Relaxed surfaces of Rh3Pt4As8P6 (P21/c)

Miller indices refer to the conventional cell with roughly a = 20.2 Å, b = 5.9 Å, c = 5.9 Å, beta = 93.3°. A slab's termination, or an adsorbate's site, needn't be the most stable one. Unless it was free, the lattice is the bulk crystal's, which may come from another functional.

A (100) slab with NH3 added as an adsorbate (As32H3NP24Pt16Rh12), relaxed in r2SCAN with the first 40 atoms held:
88
Lattice="5.897 5.8951 0 -5.897 5.8951 0 0 0 32.9465" pbc="T T F"
As -0.693 0.724 5.909
As -0.693 6.619 5.909
As -3.642 8.119 5.909
As 2.255 8.119 5.909
Pt 0.062 2.913 6.772
Pt -2.887 5.93 6.772
Pt 3.01 5.93 6.772
Pt 0.062 8.808 6.772
As -2.251 3.583 7.326
As -5.199 5.26 7.326
As 0.698 5.26 7.326
As -2.251 9.478 7.326
As 0.732 2.227 9.024
As -2.216 6.616 9.024
As 3.681 6.616 9.024
As 0.732 8.122 9.024
Rh 0 0 9.644
Rh -2.948 2.948 9.644
Rh 2.948 2.948 9.644
Rh 0 5.895 9.644
As -0.692 3.641 10.347
As -3.64 5.202 10.347
As 2.257 5.202 10.347
As -0.692 9.536 10.347
As 2.254 2.288 11.904
As -0.695 6.554 11.904
As 5.202 6.554 11.904
As 2.254 8.183 11.904
Pt -0.017 2.937 12.669
Pt -2.965 5.906 12.669
Pt 2.932 5.906 12.669
Pt -0.017 8.832 12.669
As -2.293 3.619 13.368
As 3.604 3.619 13.368
As 0.655 5.223 13.368
As 0.655 11.118 13.368
As 0.642 2.28 15
As -2.307 6.563 15
As 3.59 6.563 15
As 0.642 8.175 15
Pt -2.954 2.991 15.707
Pt 2.942 2.993 15.708
Pt -0.006 5.85 15.708
Pt -0.008 11.746 15.704
P -0.691 3.617 16.321
P -3.64 5.225 16.319
P 2.258 5.228 16.324
P -0.691 9.511 16.321
P -0.626 0.68 17.927
P -0.624 6.573 17.934
P -3.572 8.165 17.928
P 2.326 8.163 17.933
Rh 0.032 2.957 18.547
Rh -2.917 5.894 18.545
Rh 0.031 8.846 18.548
Rh 2.978 5.889 18.555
P -2.169 3.687 18.923
P -5.119 5.158 18.909
P 0.776 5.161 18.933
P -2.169 9.576 18.924
P 0.811 2.201 20.609
P -2.142 6.642 20.61
P 3.751 6.646 20.624
P 0.811 8.085 20.617
Rh -1.386 2.948 20.99
Rh -4.337 5.904 20.972
Rh 1.55 5.894 21.005
Rh -1.381 8.832 20.993
P 2.239 3.621 21.583
P 5.188 5.222 21.58
P 2.24 9.518 21.581
P -0.763 5.234 21.658
P -3.715 6.555 23.211
P -0.751 2.284 23.252
P 2.174 6.548 23.289
P -0.76 8.198 23.284
Pt 1.527 2.943 23.674
Pt 4.476 5.909 23.674
Pt 1.522 8.838 23.675
Pt -1.413 5.912 23.798
As -2.164 3.604 24.509
As -5.105 5.195 24.497
As -2.174 9.584 24.508
As 0.843 5.18 24.603
N -1.895 6.487 25.889
H -1.957 7.501 25.986
H -2.784 6.083 26.171
H -1.166 6.138 26.504

A (100) slab with NH3 added as an adsorbate (As32H3NP24Pt16Rh12), relaxed in r2SCAN with the first 44 atoms held:
88
Lattice="5.897 5.8951 0 -5.897 5.8951 0 0 0 32.9465" pbc="T T F"
As -2.223 3.668 5.964
As -5.171 5.174 5.964
As 0.726 5.174 5.964
As -2.223 9.563 5.964
Pt 1.483 2.939 6.79
Pt -1.465 5.903 6.79
Pt 4.432 5.903 6.79
Pt 1.483 8.834 6.79
P -0.796 2.287 7.178
P -3.745 6.555 7.178
P 2.152 6.555 7.178
P -0.796 8.182 7.178
P 2.264 3.625 8.867
P -0.684 5.217 8.867
P 5.213 5.217 8.867
P 2.264 9.52 8.867
Rh -1.353 2.946 9.466
Rh -4.302 5.897 9.466
Rh 1.595 5.897 9.466
Rh -1.353 8.841 9.466
P 0.845 2.207 9.849
P -2.103 6.636 9.849
P 3.794 6.636 9.849
P 0.845 8.102 9.849
P -2.164 3.688 11.518
P -5.113 5.154 11.518
P 0.784 5.154 11.518
P -2.164 9.584 11.518
Rh 0.034 2.949 11.9
Rh -2.914 5.893 11.9
Rh 2.983 5.893 11.9
Rh 0.034 8.844 11.9
P -0.619 0.68 12.514
P -0.619 6.575 12.514
P -3.567 8.163 12.514
P 2.33 8.163 12.514
P -0.692 3.616 14.122
P -3.641 5.226 14.122
P 2.256 5.226 14.122
P -0.692 9.511 14.122
Pt -2.954 2.995 14.739
Pt 2.943 2.995 14.739
Pt -0.006 5.848 14.739
Pt -0.006 11.743 14.739
As 0.64 2.28 15.449
As -2.307 6.565 15.445
As 3.589 6.563 15.447
As 0.64 8.174 15.447
As -2.292 3.629 17.074
As 3.598 3.622 17.082
As 0.655 5.216 17.076
As 0.654 11.11 17.076
Pt -0.017 2.935 17.78
Pt -2.967 5.91 17.772
Pt 2.93 5.907 17.774
Pt -0.022 8.829 17.777
As 2.245 2.283 18.536
As -0.695 6.557 18.526
As 5.201 6.562 18.521
As 2.252 8.179 18.516
As -0.695 3.648 20.102
As -3.654 5.19 20.081
As 2.237 5.183 20.089
As -0.721 9.56 20.092
Rh 0.002 0.002 20.788
Rh -2.95 2.959 20.782
Rh 2.93 2.952 20.805
Rh -0.002 5.888 20.801
As -2.227 6.616 21.395
As 3.674 6.614 21.393
As 0.722 8.136 21.391
As 0.682 2.262 21.52
As -2.282 3.594 23.07
As -5.189 5.251 23.071
As 0.667 5.301 23.124
As -2.276 9.488 23.103
Pt -2.886 5.943 23.657
Pt 2.996 5.945 23.656
Pt 0.053 8.826 23.653
Pt 0.039 2.946 23.779
As 5.215 6.552 24.504
As 2.255 8.153 24.538
As -0.709 6.671 24.555
As -3.602 8.132 24.569
N -0.452 3.557 25.888
H -0.436 4.572 25.991
H -1.383 3.23 26.133
H 0.218 3.148 26.53
